Relaxed surfaces of CsK2LiGe2Si2 (Pnma)

Miller indices refer to the conventional cell with roughly a = 7.9 Å, b = 9.7 Å, c = 12.7 Å. A slab's termination, or an adsorbate's site, needn't be the most stable one. Unless it was free, the lattice is the bulk crystal's, which may come from another functional.

A (001) slab (4 Cs, 8 Ge, 8 K, 4 Li and 8 Si atoms), relaxed in r2SCAN:
32
Lattice="7.9044 0 0 0 9.8864 0 0 0 27.4186" pbc="T T F"
K 6.508 5.408 8.415
K 6.508 9.421 8.415
Cs 1.33 2.472 9.057
Ge 3.887 7.415 9.248
Ge 5.127 2.472 9.404
Si 1.758 6.228 9.679
Si 1.758 8.602 9.679
Li 3.923 4.979 10.608
Li 3.923 9.85 10.608
Si 6.17 1.289 11.341
Si 6.17 3.655 11.341
Ge 2.81 7.415 11.638
Ge 4.009 2.472 11.741
Cs 6.809 7.415 11.947
K 1.273 0.566 12.877
K 1.273 4.377 12.877
K 5.225 0.566 14.542
K 5.225 4.377 14.542
Cs 2.857 7.415 15.472
Ge 0.057 2.472 15.677
Ge 6.762 7.415 15.78
Si 2.218 1.289 16.078
Si 2.218 3.655 16.078
Li 7.875 4.979 16.811
Li 7.875 9.85 16.811
Si 5.71 6.228 17.74
Si 5.71 8.602 17.74
Ge 1.175 2.472 18.015
Ge 7.839 7.415 18.171
Cs 5.282 2.472 18.362
K 2.556 5.408 19.004
K 2.556 9.421 19.004

A (101) slab (8 Cs, 16 Ge, 16 K, 8 Li and 16 Si atoms), relaxed in r2SCAN:
64
Lattice="9.8864 0 0 0 14.9181 0 0 0 29.4323" pbc="T T F"
Cs 2.472 4.693 8.532
K 5.263 0.96 9.079
K 9.567 0.96 9.079
Si 6.246 4.267 9.186
Si 8.583 4.267 9.186
Cs 2.472 12.779 9.344
K 5.309 7.694 9.917
K 9.521 7.694 9.917
Ge 7.415 10.538 9.962
Si 6.232 12.713 10.026
Si 8.598 12.713 10.026
Ge 2.472 9.523 10.68
Ge 7.415 2.711 10.808
Ge 7.415 5.204 11.237
Ge 2.472 1.749 11.377
Li 4.993 3.71 11.421
Li 9.837 3.71 11.421
Li 0.005 10.885 11.441
Li 4.939 10.885 11.441
Ge 2.472 4.291 12.03
Ge 7.415 11.98 12.136
K 5.555 14.833 12.604
K 9.275 14.833 12.604
Si 1.287 8.893 12.761
Si 3.656 8.893 12.761
Ge 2.472 11.102 12.776
Cs 7.415 8.296 13.255
Si 1.291 2.611 13.425
Si 3.652 2.611 13.425
K 0.498 5.963 14.39
K 4.445 5.963 14.39
Cs 7.415 3.027 14.588
Cs 2.472 14.245 14.844
K 5.441 11.308 15.042
K 9.388 11.308 15.042
Si 6.234 14.661 16.008
Si 8.596 14.661 16.008
Cs 2.472 8.975 16.177
Ge 7.415 6.17 16.656
Si 6.23 8.378 16.671
Si 8.599 8.378 16.671
K 0.612 2.439 16.828
K 4.332 2.439 16.828
Ge 2.472 5.292 17.297
Ge 7.415 12.981 17.402
Li 4.948 6.387 17.991
Li 9.882 6.387 17.991
Li 0.05 13.561 18.011
Li 4.894 13.561 18.011
Ge 7.415 0.604 18.055
Ge 2.472 12.068 18.196
Ge 2.472 14.56 18.625
Ge 7.415 7.749 18.752
Si 1.289 4.558 19.407
Si 3.654 4.558 19.407
Ge 2.472 6.734 19.47
K 0.366 9.577 19.515
K 4.578 9.577 19.515
Cs 7.415 4.492 20.088
Si 1.303 13.004 20.246
Si 3.64 13.004 20.246
K 0.32 1.393 20.353
K 4.624 1.393 20.353
Cs 7.415 12.579 20.9

A (010) slab (8 Cs, 16 Ge, 16 K, 8 Li and 16 Si atoms), relaxed in r2SCAN:
64
Lattice="7.9044 0 0 0 12.6519 0 0 0 36.1527" pbc="T T F"
Li 4.527 6.699 8.293
K 1.212 3.543 8.883
K 5.025 2.233 9.154
Si 6.333 5.464 9.394
Si 2.007 0.41 9.47
Ge 3.989 5.189 10.379
Cs 1.145 7.849 10.377
Ge 5.279 7.444 10.599
Cs 5.022 11.183 10.579
Ge 7.884 1.077 10.744
Ge 1.09 11.428 11.038
Si 6.085 5.386 11.721
Si 2.233 0.864 11.845
K 1.297 3.998 12.529
K 5.238 2.266 12.774
Li 3.982 6.38 12.982
Li 0.06 0.051 13.256
K 6.782 8.84 13.57
K 2.717 10.4 13.872
Si 1.788 7.098 14.22
Si 5.756 11.935 14.587
Ge 3.931 7.579 15.43
Cs 6.784 5.023 15.514
Ge 2.861 5.22 15.474
Cs 2.845 1.398 15.694
Ge 6.845 1.214 15.759
Ge 7.892 11.499 15.78
Si 1.756 7.181 16.583
Si 5.73 11.974 16.952
K 6.603 8.717 17.398
K 2.731 10.322 17.654
Li 3.92 6.352 17.914
Li 0.032 0.026 18.239
K 1.221 3.996 18.499
K 5.254 2.391 18.755
Si 6.127 5.648 19.201
Si 2.196 0.855 19.569
Ge 3.964 5.173 20.373
Ge 5.012 7.54 20.394
Cs 1.107 7.724 20.459
Cs 5.073 11.349 20.639
Ge 0.022 1.253 20.723
Ge 1.091 11.546 20.679
Si 6.101 5.61 21.566
Si 2.164 0.772 21.933
K 1.235 4.074 22.281
K 5.074 2.514 22.583
Li 3.892 6.377 22.897
Li 7.875 0.054 23.17
K 6.618 8.592 23.379
K 2.656 10.324 23.624
Si 1.719 7.19 24.308
Si 5.771 11.712 24.432
Ge 2.862 5.102 25.115
Ge 3.973 7.403 25.408
Ge 6.578 1.118 25.553
Cs 6.835 4.857 25.574
Cs 2.807 1.523 25.776
Ge 7.868 11.515 25.774
Si 1.945 6.736 26.683
Si 5.523 11.789 26.759
K 6.832 8.559 26.999
K 2.74 9.869 27.27
Li 7.33 0.373 27.86

A (011) slab (8 Cs, 16 Ge, 16 K, 8 Li and 16 Si atoms), relaxed in r2SCAN:
64
Lattice="7.9044 0 0 0 16.0565 0 0 0 31.9601" pbc="T T F"
Li 4.545 11.621 8.028
Cs 2.979 5.576 9.18
Cs 1.091 13.766 9.151
Si 5.933 3.499 9.432
Ge 5.21 13.635 9.43
Ge 6.83 5.765 9.64
Si 6.346 11.358 9.666
K 0.622 8.845 9.95
K 2.98 1.788 10.254
Ge 3.996 11.602 10.591
Ge 0.034 3.745 10.849
K 6.589 0.529 10.972
K 5.102 8.372 11.243
Si 5.684 4.618 11.579
Si 6.035 12.682 11.568
Li 3.907 14.128 11.983
Li 7.83 6.072 12.212
Si 1.714 15.513 12.471
Si 2.113 7.575 12.693
K 1.279 11.761 12.782
Ge 3.879 0.487 13.23
K 2.641 3.961 13.193
Ge 7.873 8.625 13.395
K 6.618 2.588 14.072
K 5.142 10.728 14.214
Si 1.708 0.83 14.395
Si 2.142 8.997 14.588
Ge 2.775 14.623 14.564
Ge 1.056 6.753 14.806
Cs 6.743 14.517 14.814
Cs 5.027 6.556 14.883
Li 3.899 1.032 15.905
Li 7.852 9.202 16.055
Cs 1.074 3.677 17.077
Cs 2.791 11.773 17.146
Ge 5.008 3.481 17.154
Si 6.094 1.237 17.373
Ge 6.727 11.667 17.397
Si 5.66 9.404 17.565
K 1.19 15.562 17.746
K 2.666 7.646 17.888
Ge 3.921 1.609 18.565
Ge 7.831 9.746 18.73
K 6.593 6.273 18.767
K 5.232 14.529 19.178
Si 6.065 2.659 19.267
Si 5.667 10.778 19.489
Li 3.878 4.161 19.748
Li 7.86 12.162 19.977
Si 1.732 5.616 20.381
Si 2.083 13.608 20.392
K 1.15 1.862 20.717
K 2.637 9.705 20.988
Ge 3.987 6.489 21.111
Ge 0.044 14.688 21.369
K 6.932 8.446 21.706
K 4.574 1.389 22.01
Ge 2.878 4.469 22.32
Si 2.394 14.932 22.294
Si 1.981 6.734 22.528
Ge 1.258 12.655 22.53
Cs 6.931 4.658 22.781
Cs 5.043 12.524 22.809
Li 0.593 14.669 23.932
